Relaxed structures from a DFT study of the B20 CoSi(001) / 7.8 C atoms per nm² / B20 CoSi(001) junction

They can include metastable forms and reference structures, such as a clean host or a free molecule. Learned potentials proposed many of the starting structures, and made any amorphous part.

The stack (6 C, 85 Co and 85 Si atoms, net moment 2.8 μB), relaxed in r2SCAN under constraints:
176
Lattice="8.7648 0 0 0 8.7648 0 0 0 37" pbc="T T F"
Si 0.047 0.868 6.547
Si 4.429 0.868 6.547
Co 0.915 3.106 6.5
Co 5.297 3.106 6.5
Si 0.047 5.25 6.547
Si 4.429 5.25 6.547
Co 0.915 7.488 6.5
Co 5.297 7.488 6.5
Co 2.191 0.915 7.415
Co 6.574 0.915 7.415
Si 3.059 3.059 7.368
Si 7.441 3.059 7.368
Co 2.191 5.297 7.415
Co 6.574 5.297 7.415
Si 3.059 7.441 7.368
Si 7.441 7.441 7.368
Co 0 0 8.691
Co 4.382 0 8.691
Si 0.868 2.238 8.738
Si 5.25 2.238 8.738
Co 0 4.382 8.691
Co 4.382 4.382 8.691
Si 0.868 6.621 8.738
Si 5.25 6.621 8.738
Si 2.238 0.047 9.559
Si 6.621 0.047 9.559
Co 3.106 2.191 9.606
Co 7.488 2.191 9.606
Si 2.238 4.429 9.559
Si 6.621 4.429 9.559
Co 3.106 6.574 9.606
Co 7.488 6.574 9.606
Si 0.047 0.873 10.947
Si 4.432 0.871 10.942
Co 0.907 3.111 10.895
Co 5.294 3.109 10.9
Si 0.043 5.252 10.947
Si 4.429 5.251 10.949
Co 0.909 7.491 10.896
Co 5.297 7.486 10.892
Co 2.187 0.918 11.792
Co 6.578 0.926 11.803
Si 3.056 3.065 11.757
Si 7.442 3.068 11.767
Co 2.186 5.297 11.794
Co 6.576 5.298 11.802
Si 3.059 7.443 11.753
Si 7.442 7.449 11.757
Co 8.763 0.009 13.094
Si 0.862 2.239 13.145
Si 5.257 2.245 13.134
Co 4.375 4.389 13.098
Co 8.76 4.387 13.1
Si 0.863 6.616 13.136
Si 5.252 6.613 13.134
Co 4.393 8.761 13.075
Si 2.239 0.022 13.908
Si 6.628 0.055 13.94
Si 2.217 4.428 13.936
Co 3.075 2.184 13.976
Co 7.507 2.204 14.036
Si 6.624 4.444 13.967
Co 3.096 6.543 13.99
Co 7.482 6.586 13.991
Si 4.472 0.883 15.297
Co 5.322 3.137 15.277
Co 0.931 7.513 15.282
Co 5.314 7.517 15.289
Si 0.067 0.919 15.408
Co 0.94 3.181 15.394
Si 0.015 5.295 15.388
Si 4.413 5.285 15.401
Si 3.164 3.123 16.044
Si 3.107 7.472 16.099
Si 7.495 7.556 16.123
Co 2.27 0.846 16.165
Co 6.613 0.924 16.207
Si 7.488 3.135 16.216
Co 6.575 5.328 16.209
Co 2.221 5.196 16.3
C 1.315 3.659 17.321
Co 4.408 1.881 17.492
Si 5.122 4.073 17.633
Co 0.026 6.312 17.582
Co 4.357 6.306 17.581
Si 5.326 8.424 17.599
Si 0.898 8.472 17.607
C 2.601 1.59 17.879
C 0.443 4.527 18.13
C 1.685 2.606 18.23
Si 6.679 1.908 18.323
Co 7.295 4.084 18.314
Si 6.606 6.339 18.388
Co 7.537 8.482 18.416
Co 3.086 8.569 18.39
Si 2.189 6.336 18.454
C 0.194 3.922 19.395
C 0.995 2.687 19.466
Co 5.33 0.621 19.737
Si 4.388 2.794 19.747
Co 0.954 0.717 19.831
Co 5.361 4.998 19.76
Si 0.095 7.189 19.795
Si 4.468 7.162 19.785
Si 3.124 4.916 20.53
Si 3.119 0.576 20.615
Si 7.519 0.645 20.566
Co 6.523 2.799 20.634
Si 7.7 4.765 20.563
Co 2.227 7.17 20.608
Co 6.649 7.197 20.665
Co 2.307 2.802 20.821
Co 0.053 6.253 21.911
Co 4.443 6.259 21.907
Co 0.06 1.88 22.015
Co 4.452 1.859 21.974
Si 0.958 4.116 22.049
Si 5.299 4.122 21.984
Si 0.937 8.508 21.981
Si 5.323 8.503 21.978
Si 6.679 1.927 22.795
Co 7.561 4.052 22.824
Si 2.286 6.295 22.775
Si 6.687 6.297 22.789
Si 2.324 1.909 22.875
Co 3.195 4.085 22.899
Co 3.176 8.43 22.856
Co 7.573 8.444 22.856
Co 0.971 0.59 24.144
Co 5.372 0.596 24.142
Co 5.375 4.989 24.136
Si 0.108 2.749 24.2
Si 4.507 2.745 24.195
Co 0.971 4.995 24.163
Si 0.111 7.125 24.187
Si 4.502 7.121 24.174
Si 3.133 0.544 25.004
Si 7.503 0.555 25.005
Si 3.122 4.947 25.011
Si 7.505 4.937 24.999
Co 2.263 2.788 25.065
Co 6.644 2.794 25.059
Co 2.258 7.176 25.05
Co 6.638 7.172 25.052
Co 0.067 1.875 26.345
Co 4.449 1.875 26.345
Co 0.067 6.257 26.345
Co 4.449 6.257 26.345
Si 0.934 4.113 26.392
Si 5.317 4.113 26.392
Si 0.934 8.495 26.392
Si 5.317 8.495 26.392
Si 2.305 1.922 27.212
Si 6.688 1.922 27.212
Si 2.305 6.304 27.212
Si 6.688 6.304 27.212
Co 3.173 4.066 27.259
Co 7.555 4.066 27.259
Co 3.173 8.448 27.259
Co 7.555 8.448 27.259
Co 0.982 0.598 28.536
Co 5.364 0.598 28.536
Co 0.982 4.981 28.536
Co 5.364 4.981 28.536
Si 0.114 2.742 28.583
Si 4.496 2.742 28.583
Si 0.114 7.125 28.583
Si 4.496 7.125 28.583
Si 3.126 0.551 29.403
Si 7.508 0.551 29.403
Si 3.126 4.934 29.403
Si 7.508 4.934 29.403
Co 2.258 2.789 29.451
Co 6.64 2.789 29.451
Co 2.258 7.172 29.451
Co 6.64 7.172 29.451

One of the parted halves (4 C, 46 Co and 46 Si atoms), relaxed in r2SCAN with the first 32 atoms held:
96
Lattice="8.7648 0 0 0 8.7648 0 0 0 37" pbc="T T F"
Si 0.047 0.868 6.547
Si 4.429 0.868 6.547
Co 0.915 3.106 6.5
Co 5.297 3.106 6.5
Si 0.047 5.25 6.547
Si 4.429 5.25 6.547
Co 0.915 7.488 6.5
Co 5.297 7.488 6.5
Co 2.191 0.915 7.415
Co 6.574 0.915 7.415
Si 3.059 3.059 7.368
Si 7.441 3.059 7.368
Co 2.191 5.297 7.415
Co 6.574 5.297 7.415
Si 3.059 7.441 7.368
Si 7.441 7.441 7.368
Co 0 0 8.691
Co 4.382 0 8.691
Si 0.868 2.238 8.738
Si 5.25 2.238 8.738
Co 0 4.382 8.691
Co 4.382 4.382 8.691
Si 0.868 6.621 8.738
Si 5.25 6.621 8.738
Si 2.238 0.047 9.559
Si 6.621 0.047 9.559
Co 3.106 2.191 9.606
Co 7.488 2.191 9.606
Si 2.238 4.429 9.559
Si 6.621 4.429 9.559
Co 3.106 6.574 9.606
Co 7.488 6.574 9.606
Si 0.047 0.862 10.934
Si 4.429 0.865 10.933
Co 0.911 3.102 10.889
Co 5.295 3.103 10.889
Si 0.047 5.248 10.932
Si 4.429 5.246 10.935
Co 0.913 7.484 10.89
Co 5.295 7.483 10.892
Si 3.055 3.06 11.749
Si 7.438 3.056 11.749
Si 3.054 7.442 11.749
Co 2.189 0.913 11.787
Co 6.572 0.913 11.79
Co 2.189 5.295 11.787
Co 6.573 5.293 11.798
Si 7.442 7.44 11.751
Co 4.368 0 13.072
Co 8.759 -0.001 13.079
Si 0.859 2.229 13.125
Si 5.247 2.236 13.129
Co 4.368 4.378 13.079
Co 8.744 4.378 13.072
Si 0.863 6.608 13.137
Si 5.247 6.61 13.129
Si 6.626 0.049 13.934
Si 2.231 0.076 13.948
Si 2.23 4.435 13.94
Co 3.101 2.194 13.978
Co 7.485 2.189 13.98
Si 6.618 4.432 13.957
Co 3.097 6.583 13.971
Co 7.492 6.571 13.975
Co 0.901 3.107 15.223
Co 5.275 3.139 15.264
Co 0.926 7.544 15.26
Co 5.283 7.529 15.253
Si 0.042 0.933 15.447
Si 4.424 0.906 15.354
Si 0.032 5.215 15.419
Si 4.386 5.257 15.392
Si 7.492 3.112 16.144
Co 2.198 5.307 16.134
Co 6.57 5.304 16.142
Si 3.105 7.527 16.088
Si 7.477 7.531 16.091
Co 6.574 0.935 16.153
Co 2.23 0.96 16.211
Si 3.029 3.176 16.161
Co 4.416 1.865 17.485
Co 0.056 6.24 17.451
Co 4.425 6.205 17.494
Si 0.909 8.327 17.609
Si 5.323 8.328 17.636
Si 5.263 4.028 17.68
Si 6.662 1.847 18.25
Co 7.484 4.078 18.184
Si 2.251 6.323 18.169
Co 7.49 8.395 18.172
Co 3.143 8.496 18.165
Si 6.654 6.259 18.277
C 2.841 1.6 18.412
C 1.788 2.123 19.013
C 0.569 2.425 19.242
C 8.045 2.665 19.231

One of the parted halves (39 Co and 40 Si atoms), relaxed in r2SCAN with the first 32 atoms held:
79
Lattice="8.7648 0 0 0 8.7648 0 0 0 37" pbc="T T F"
Si 0.047 0.868 6.547
Si 4.429 0.868 6.547
Co 0.915 3.106 6.5
Co 5.297 3.106 6.5
Si 0.047 5.25 6.547
Si 4.429 5.25 6.547
Co 0.915 7.488 6.5
Co 5.297 7.488 6.5
Co 2.191 0.915 7.415
Co 6.574 0.915 7.415
Si 3.059 3.059 7.368
Si 7.441 3.059 7.368
Co 2.191 5.297 7.415
Co 6.574 5.297 7.415
Si 3.059 7.441 7.368
Si 7.441 7.441 7.368
Co 0 0 8.691
Co 4.382 0 8.691
Si 0.868 2.238 8.738
Si 5.25 2.238 8.738
Co 0 4.382 8.691
Co 4.382 4.382 8.691
Si 0.868 6.621 8.738
Si 5.25 6.621 8.738
Si 2.238 0.047 9.559
Si 6.621 0.047 9.559
Co 3.106 2.191 9.606
Co 7.488 2.191 9.606
Si 2.238 4.429 9.559
Si 6.621 4.429 9.559
Co 3.106 6.574 9.606
Co 7.488 6.574 9.606
Si 0.042 0.861 10.933
Si 4.428 0.865 10.937
Co 0.913 3.101 10.886
Co 5.293 3.101 10.89
Si 0.05 5.247 10.937
Si 4.434 5.248 10.934
Co 0.915 7.48 10.894
Co 5.294 7.486 10.89
Si 3.054 3.064 11.746
Si 7.439 3.063 11.747
Si 7.438 7.441 11.749
Co 2.187 0.905 11.778
Co 6.57 0.915 11.799
Co 2.196 5.294 11.791
Co 6.577 5.295 11.787
Si 3.057 7.434 11.752
Si 0.863 2.224 13.13
Si 5.252 2.233 13.142
Co 4.39 4.393 13.078
Co 8.762 4.379 13.074
Si 5.259 6.624 13.134
Co 4.362 8.75 13.078
Co 8.746 8.758 13.072
Si 0.875 6.598 13.158
Si 2.211 0.04 13.911
Co 3.107 2.188 13.918
Si 6.609 0.056 13.958
Co 7.496 2.216 13.959
Si 2.25 4.434 13.961
Si 6.643 4.442 13.954
Co 3.11 6.54 14.017
Co 7.489 6.609 13.966
Co 0.928 3.157 15.232
Co 5.24 3.139 15.266
Co 0.884 7.475 15.257
Co 5.244 7.499 15.28
Si 0.095 5.284 15.413
Si 4.506 5.287 15.352
Si 4.404 0.92 15.474
Si 8.762 0.888 15.485
Co 2.165 0.937 15.984
Co 6.589 0.958 16.037
Si 3.05 7.656 16.038
Si 3.046 3.009 16.074
Si 7.441 3.143 16.089
Co 6.657 5.326 16.057
Si 7.418 7.548 16.1

One of the parted halves (6 C, 46 Co and 45 Si atoms), relaxed in r2SCAN with the first 32 atoms held:
97
Lattice="8.7648 0 0 0 8.7648 0 0 0 37" pbc="T T F"
Co 0.091 1.72 26.326
Co 4.473 1.72 26.326
Co 0.091 6.102 26.326
Co 4.473 6.102 26.326
Si 0.958 3.958 26.373
Si 5.341 3.958 26.373
Si 0.958 8.341 26.373
Si 5.341 8.341 26.373
Si 2.329 1.767 27.194
Si 6.711 1.767 27.194
Co 3.197 3.911 27.241
Co 7.579 3.911 27.241
Si 2.329 6.149 27.194
Si 6.711 6.149 27.194
Co 3.197 8.293 27.241
Co 7.579 8.293 27.241
Co 1.005 0.443 28.517
Co 5.388 0.443 28.517
Co 1.005 4.826 28.517
Co 5.388 4.826 28.517
Si 0.138 2.587 28.564
Si 4.52 2.587 28.564
Si 0.138 6.97 28.564
Si 4.52 6.97 28.564
Si 3.15 0.396 29.385
Si 7.532 0.396 29.385
Co 2.282 2.634 29.432
Co 6.664 2.634 29.432
Si 3.15 4.779 29.385
Si 7.532 4.779 29.385
Co 2.282 7.017 29.432
Co 6.664 7.017 29.432
C 1.581 3.762 17.63
Si 5.322 3.968 17.591
C 0.491 4.532 17.562
Co 4.531 1.769 17.728
Co 0.04 6.262 17.728
Si 5.331 8.319 17.687
Co 4.429 6.184 17.753
Si 0.932 8.27 17.772
C 2.766 1.573 18.029
Si 6.833 1.822 18.346
C 1.718 2.526 18.336
Co 7.531 4.178 18.257
Si 6.62 6.297 18.286
Si 2.234 6.146 18.38
Co 3.084 8.552 18.405
Co 3.25 3.992 18.481
Co 7.547 8.39 18.524
C 0.746 2.26 19.414
C 8.19 2.854 19.385
Co 5.439 0.472 19.816
Si 4.576 2.638 19.811
Co 5.398 4.849 19.769
Si 0.142 6.986 19.82
Si 4.494 7.057 19.791
Co 1.009 0.447 19.903
Si 3.072 4.832 20.545
Si 7.551 4.751 20.521
Si 3.176 0.423 20.618
Co 2.272 7.04 20.648
Si 7.569 0.414 20.651
Co 2.194 2.643 20.664
Co 6.732 2.634 20.684
Co 6.647 7.029 20.674
Co 4.483 1.749 21.93
Co 0.084 6.038 21.872
Co 4.458 6.117 21.91
Co 0.089 1.708 22.036
Si 0.949 3.926 21.991
Si 5.347 3.98 21.967
Si 0.956 8.327 22.032
Si 5.35 8.353 21.999
Si 2.326 1.77 22.807
Si 6.715 1.775 22.828
Co 3.205 3.917 22.84
Co 7.583 3.919 22.848
Si 2.32 6.131 22.781
Si 6.709 6.134 22.795
Co 3.205 8.284 22.852
Co 7.586 8.262 22.876
Co 5.387 0.446 24.139
Co 1.002 4.829 24.129
Co 5.385 4.828 24.132
Co 1.014 0.43 24.157
Si 0.14 2.589 24.192
Si 4.521 2.596 24.176
Si 0.139 6.959 24.189
Si 4.522 6.966 24.176
Si 3.153 0.391 25.002
Si 7.529 0.39 25.008
Co 2.289 2.634 25.042
Co 6.666 2.634 25.045
Si 3.15 4.777 24.992
Si 7.529 4.776 24.999
Co 2.286 7.007 25.036
Co 6.662 7.008 25.042

One of the parted halves (4 C, 46 Co and 46 Si atoms), relaxed in r2SCAN with the first 32 atoms held:
96
Lattice="8.7648 0 0 0 8.7648 0 0 0 37" pbc="T T F"
Si 0.047 0.868 6.547
Si 4.429 0.868 6.547
Co 0.915 3.106 6.5
Co 5.297 3.106 6.5
Si 0.047 5.25 6.547
Si 4.429 5.25 6.547
Co 0.915 7.488 6.5
Co 5.297 7.488 6.5
Co 2.191 0.915 7.415
Co 6.574 0.915 7.415
Si 3.059 3.059 7.368
Si 7.441 3.059 7.368
Co 2.191 5.297 7.415
Co 6.574 5.297 7.415
Si 3.059 7.441 7.368
Si 7.441 7.441 7.368
Co 0 0 8.691
Co 4.382 0 8.691
Si 0.868 2.238 8.738
Si 5.25 2.238 8.738
Co 0 4.382 8.691
Co 4.382 4.382 8.691
Si 0.868 6.621 8.738
Si 5.25 6.621 8.738
Si 2.238 0.047 9.559
Si 6.621 0.047 9.559
Co 3.106 2.191 9.606
Co 7.488 2.191 9.606
Si 2.238 4.429 9.559
Si 6.621 4.429 9.559
Co 3.106 6.574 9.606
Co 7.488 6.574 9.606
Si 0.047 0.86 10.931
Si 4.429 0.863 10.933
Co 0.913 3.102 10.887
Co 5.294 3.105 10.89
Si 4.43 5.247 10.938
Si 0.05 5.25 10.931
Co 0.914 7.483 10.892
Co 5.294 7.482 10.894
Si 3.058 3.06 11.747
Si 7.438 3.058 11.744
Si 7.44 7.438 11.75
Co 2.191 0.905 11.786
Co 6.571 0.911 11.789
Co 2.192 5.3 11.79
Co 6.572 5.295 11.799
Si 3.055 7.438 11.754
Si 0.858 2.223 13.103
Si 5.251 2.236 13.129
Co 4.368 4.381 13.087
Co 8.744 4.384 13.063
Si 0.867 6.614 13.143
Si 5.242 6.607 13.142
Co 4.365 8.757 13.073
Co 8.753 8.761 13.076
Si 6.616 0.045 13.934
Si 2.235 4.449 13.941
Si 2.232 0.056 13.953
Co 3.11 2.179 13.961
Co 7.483 2.184 13.968
Si 6.619 4.433 13.955
Co 3.101 6.564 14.007
Co 7.49 6.574 13.976
Co 0.922 3.117 15.169
Co 5.292 3.134 15.275
Co 0.904 7.546 15.271
Co 5.275 7.531 15.271
Si 0.045 0.928 15.432
Si 4.414 0.902 15.374
Si 0.032 5.239 15.404
Si 4.385 5.255 15.44
Si 3.061 3.146 16.092
Si 7.54 3.097 16.102
Si 3.082 7.504 16.134
Si 7.46 7.54 16.084
Co 2.213 0.946 16.189
Co 6.57 0.94 16.152
Co 6.59 5.277 16.159
Co 2.172 5.271 16.267
Co 4.406 1.897 17.489
Co 4.497 6.226 17.519
Co 0.083 6.318 17.473
Si 5.453 3.985 17.714
Si 0.953 8.424 17.716
Si 5.356 8.392 17.668
Co 7.887 4.042 18.084
C 1.164 4.905 18.124
Si 6.96 1.928 18.221
Co 3.175 8.525 18.2
Co 7.538 8.469 18.167
C 2.659 1.569 18.317
Si 6.709 6.277 18.261
Si 2.379 6.357 18.364
C 1.858 2.561 18.637
C 1.048 3.596 18.556

One of the parted halves (2 C, 39 Co and 39 Si atoms), relaxed in r2SCAN with the first 32 atoms held:
80
Lattice="8.7648 0 0 0 8.7648 0 0 0 37" pbc="T T F"
Co 0.091 1.72 26.326
Co 4.473 1.72 26.326
Co 0.091 6.102 26.326
Co 4.473 6.102 26.326
Si 0.958 3.958 26.373
Si 5.341 3.958 26.373
Si 0.958 8.341 26.373
Si 5.341 8.341 26.373
Si 2.329 1.767 27.194
Si 6.711 1.767 27.194
Co 3.197 3.911 27.241
Co 7.579 3.911 27.241
Si 2.329 6.149 27.194
Si 6.711 6.149 27.194
Co 3.197 8.293 27.241
Co 7.579 8.293 27.241
Co 1.005 0.443 28.517
Co 5.388 0.443 28.517
Co 1.005 4.826 28.517
Co 5.388 4.826 28.517
Si 0.138 2.587 28.564
Si 4.52 2.587 28.564
Si 0.138 6.97 28.564
Si 4.52 6.97 28.564
Si 3.15 0.396 29.385
Si 7.532 0.396 29.385
Co 2.282 2.634 29.432
Co 6.664 2.634 29.432
Si 3.15 4.779 29.385
Si 7.532 4.779 29.385
Co 2.282 7.017 29.432
Co 6.664 7.017 29.432
Si 4.479 2.642 19.838
Si 4.541 7.027 19.828
Co 5.353 0.436 19.884
C 0.623 2.362 19.932
Co 5.304 4.824 19.888
Si 0.157 7.192 19.897
Co 1.031 0.527 19.98
C 8.249 3.118 19.992
Si 3.212 0.354 20.484
Si 7.528 0.389 20.472
Si 3.096 4.785 20.505
Si 7.527 4.757 20.525
Co 6.739 6.965 20.628
Co 2.288 2.634 20.718
Co 6.607 2.588 20.694
Co 2.294 6.995 20.674
Co 0.09 1.81 21.873
Co 0.084 6.078 21.942
Co 4.465 1.707 21.983
Si 1.005 4.015 21.998
Si 5.311 3.967 21.976
Co 4.462 6.128 21.975
Si 0.978 8.343 22.02
Si 5.361 8.316 21.968
Si 6.714 1.745 22.8
Si 2.343 1.756 22.822
Si 2.322 6.137 22.789
Si 6.702 6.142 22.797
Co 7.594 8.275 22.84
Co 3.206 3.906 22.879
Co 7.581 3.917 22.852
Co 3.212 8.293 22.864
Co 5.395 0.426 24.132
Co 0.993 0.456 24.132
Co 5.392 4.816 24.141
Si 0.142 2.602 24.169
Si 4.528 2.579 24.185
Co 1.006 4.832 24.162
Si 0.136 6.97 24.187
Si 4.521 6.962 24.182
Si 3.151 0.391 25.002
Si 7.533 0.389 24.997
Co 2.28 2.626 25.044
Co 6.673 2.625 25.034
Si 3.151 4.775 25.005
Si 7.528 4.774 25
Co 2.279 7.016 25.041
Co 6.665 7.013 25.042

One of the parted halves (40 Co and 40 Si atoms), relaxed in r2SCAN with the first 32 atoms held:
80
Lattice="8.7648 0 0 0 8.7648 0 0 0 37" pbc="T T F"
Si 0.047 0.868 6.547
Si 4.429 0.868 6.547
Co 0.915 3.106 6.5
Co 5.297 3.106 6.5
Si 0.047 5.25 6.547
Si 4.429 5.25 6.547
Co 0.915 7.488 6.5
Co 5.297 7.488 6.5
Co 2.191 0.915 7.415
Co 6.574 0.915 7.415
Si 3.059 3.059 7.368
Si 7.441 3.059 7.368
Co 2.191 5.297 7.415
Co 6.574 5.297 7.415
Si 3.059 7.441 7.368
Si 7.441 7.441 7.368
Co 0 0 8.691
Co 4.382 0 8.691
Si 0.868 2.238 8.738
Si 5.25 2.238 8.738
Co 0 4.382 8.691
Co 4.382 4.382 8.691
Si 0.868 6.621 8.738
Si 5.25 6.621 8.738
Si 2.238 0.047 9.559
Si 6.621 0.047 9.559
Co 3.106 2.191 9.606
Co 7.488 2.191 9.606
Si 2.238 4.429 9.559
Si 6.621 4.429 9.559
Co 3.106 6.574 9.606
Co 7.488 6.574 9.606
Si 0.046 0.863 10.936
Si 4.429 0.863 10.936
Co 0.912 3.101 10.889
Co 5.295 3.101 10.889
Si 0.047 5.246 10.936
Si 4.429 5.246 10.936
Co 0.913 7.483 10.889
Co 5.295 7.483 10.889
Si 3.055 3.059 11.749
Si 7.438 3.059 11.749
Si 3.056 7.441 11.749
Si 7.438 7.441 11.749
Co 2.19 0.911 11.79
Co 6.573 0.911 11.79
Co 2.19 5.293 11.79
Co 6.573 5.293 11.79
Si 0.868 2.229 13.137
Si 5.25 2.229 13.137
Co 4.369 4.379 13.079
Co 8.752 4.38 13.079
Si 0.868 6.612 13.137
Si 5.25 6.612 13.137
Co 4.37 8.762 13.079
Co 8.752 8.762 13.079
Si 2.234 0.054 13.948
Si 6.616 0.054 13.948
Si 2.234 4.437 13.948
Si 6.616 4.437 13.948
Co 3.112 2.207 13.959
Co 7.495 2.207 13.959
Co 3.112 6.59 13.959
Co 7.495 6.59 13.959
Co 0.873 3.117 15.245
Co 5.255 3.118 15.245
Co 0.873 7.5 15.245
Co 5.255 7.5 15.246
Si 0.033 0.889 15.463
Si 4.415 0.889 15.464
Si 0.033 5.272 15.464
Si 4.415 5.271 15.464
Co 2.22 0.95 16.037
Co 6.603 0.95 16.037
Co 2.22 5.332 16.037
Co 6.603 5.332 16.037
Si 3.027 3.15 16.08
Si 7.409 3.15 16.08
Si 3.027 7.533 16.08
Si 7.409 7.533 16.08

One of the parted halves (6 C, 45 Co and 45 Si atoms), relaxed in r2SCAN with the first 32 atoms held:
96
Lattice="8.7648 0 0 0 8.7648 0 0 0 37" pbc="T T F"
Co 0.091 1.72 26.326
Co 4.473 1.72 26.326
Co 0.091 6.102 26.326
Co 4.473 6.102 26.326
Si 0.958 3.958 26.373
Si 5.341 3.958 26.373
Si 0.958 8.341 26.373
Si 5.341 8.341 26.373
Si 2.329 1.767 27.194
Si 6.711 1.767 27.194
Co 3.197 3.911 27.241
Co 7.579 3.911 27.241
Si 2.329 6.149 27.194
Si 6.711 6.149 27.194
Co 3.197 8.293 27.241
Co 7.579 8.293 27.241
Co 1.005 0.443 28.517
Co 5.388 0.443 28.517
Co 1.005 4.826 28.517
Co 5.388 4.826 28.517
Si 0.138 2.587 28.564
Si 4.52 2.587 28.564
Si 0.138 6.97 28.564
Si 4.52 6.97 28.564
Si 3.15 0.396 29.385
Si 7.532 0.396 29.385
Co 2.282 2.634 29.432
Co 6.664 2.634 29.432
Si 3.15 4.779 29.385
Si 7.532 4.779 29.385
Co 2.282 7.017 29.432
Co 6.664 7.017 29.432
Si 2.188 5.602 17.589
Co 4.632 1.872 17.724
Si 5.066 4.1 17.678
Co 8.712 6.236 17.687
Co 4.307 6.282 17.742
Si 5.321 8.365 17.699
C 0.356 4.476 17.795
Si 1.032 8.135 17.829
C 1.58 3.898 17.871
Si 6.843 1.723 18.328
C 2.907 1.764 18.259
Si 6.517 6.292 18.282
Co 7.415 4.156 18.426
Co 3.143 8.705 18.422
C 1.798 2.635 18.527
Co 7.535 8.328 18.553
C 8.17 2.737 19.318
C 0.714 2.167 19.365
Co 5.439 0.501 19.831
Si 4.522 2.716 19.775
Co 5.312 4.897 19.813
Si 0.141 6.915 19.799
Si 4.449 7.084 19.789
Co 1.017 0.39 19.895
Si 3.173 0.409 20.627
Si 7.569 0.396 20.647
Co 2.232 2.658 20.6
Si 3.106 4.803 20.552
Si 7.472 4.802 20.595
Co 6.722 2.641 20.653
Co 2.272 7.005 20.658
Co 6.616 7.033 20.689
Co 4.466 1.76 21.924
Co 0.092 6.044 21.887
Co 4.454 6.129 21.941
Co 0.1 1.713 22.006
Si 0.953 3.923 21.97
Si 5.335 3.978 21.981
Si 0.958 8.314 22.026
Si 5.342 8.369 22.001
Si 2.318 1.766 22.799
Si 6.713 1.78 22.801
Co 7.582 3.922 22.841
Si 2.32 6.124 22.779
Si 6.704 6.144 22.808
Co 3.194 3.9 22.856
Co 3.202 8.287 22.862
Co 7.588 8.269 22.876
Co 5.391 0.454 24.138
Co 1.002 4.822 24.126
Co 5.385 4.828 24.138
Co 1.011 0.43 24.151
Si 0.14 2.586 24.181
Si 4.522 2.593 24.177
Si 0.14 6.958 24.187
Si 4.521 6.971 24.184
Si 3.15 0.393 25.003
Si 7.53 0.393 25.006
Co 2.284 2.633 25.044
Co 6.668 2.634 25.041
Si 3.148 4.775 24.995
Si 7.531 4.774 24.998
Co 2.284 7.007 25.037
Co 6.664 7.01 25.046

One of the parted halves (3 C, 46 Co and 46 Si atoms), relaxed in r2SCAN with the first 32 atoms held:
95
Lattice="8.7648 0 0 0 8.7648 0 0 0 37" pbc="T T F"
Si 0.047 0.868 6.547
Si 4.429 0.868 6.547
Co 0.915 3.106 6.5
Co 5.297 3.106 6.5
Si 0.047 5.25 6.547
Si 4.429 5.25 6.547
Co 0.915 7.488 6.5
Co 5.297 7.488 6.5
Co 2.191 0.915 7.415
Co 6.574 0.915 7.415
Si 3.059 3.059 7.368
Si 7.441 3.059 7.368
Co 2.191 5.297 7.415
Co 6.574 5.297 7.415
Si 3.059 7.441 7.368
Si 7.441 7.441 7.368
Co 0 0 8.691
Co 4.382 0 8.691
Si 0.868 2.238 8.738
Si 5.25 2.238 8.738
Co 0 4.382 8.691
Co 4.382 4.382 8.691
Si 0.868 6.621 8.738
Si 5.25 6.621 8.738
Si 2.238 0.047 9.559
Si 6.621 0.047 9.559
Co 3.106 2.191 9.606
Co 7.488 2.191 9.606
Si 2.238 4.429 9.559
Si 6.621 4.429 9.559
Co 3.106 6.574 9.606
Co 7.488 6.574 9.606
Si 0.044 0.86 10.932
Si 4.431 0.865 10.932
Co 0.91 3.103 10.888
Co 5.295 3.105 10.89
Si 0.048 5.25 10.931
Si 4.43 5.247 10.936
Co 0.912 7.482 10.893
Co 5.296 7.482 10.894
Si 3.057 3.061 11.747
Si 7.437 3.057 11.747
Si 3.057 7.442 11.749
Co 2.189 0.909 11.781
Co 6.572 0.91 11.79
Co 2.191 5.299 11.786
Co 6.573 5.295 11.804
Si 7.441 7.435 11.755
Co 4.375 0.003 13.071
Si 0.858 2.228 13.104
Si 5.25 2.24 13.129
Co 4.369 4.38 13.084
Co 8.741 4.385 13.068
Si 0.861 6.607 13.147
Si 5.247 6.61 13.137
Co 8.755 8.757 13.079
Si 6.622 0.039 13.937
Si 2.23 0.066 13.933
Si 2.234 4.453 13.933
Co 3.104 2.188 13.975
Co 7.483 2.186 13.97
Si 6.623 4.428 13.965
Co 3.101 6.59 13.974
Co 7.491 6.559 14.001
Co 0.916 3.107 15.175
Co 5.286 3.148 15.272
Co 5.284 7.517 15.27
Co 0.919 7.553 15.276
Si 0.038 0.923 15.411
Si 4.428 0.909 15.352
Si 0.038 5.213 15.439
Si 4.397 5.272 15.416
Si 7.532 3.075 16.129
Si 3.032 3.201 16.13
Co 2.2 5.33 16.137
Si 3.107 7.54 16.093
Si 7.465 7.528 16.115
Co 6.567 0.919 16.157
Co 2.212 0.978 16.197
Co 6.594 5.248 16.214
Co 4.357 1.895 17.448
Co 4.424 6.227 17.523
Co 0.033 6.262 17.471
Si 5.274 4.011 17.694
Si 0.861 8.412 17.681
Si 5.29 8.386 17.685
Co 7.732 3.961 18.148
Co 3.083 8.577 18.145
C 2.613 1.685 18.174
Si 6.771 1.882 18.231
Si 2.227 6.394 18.158
Co 7.464 8.432 18.21
Si 6.653 6.247 18.307
C 1.553 2.427 18.593
C 0.491 3.131 18.657
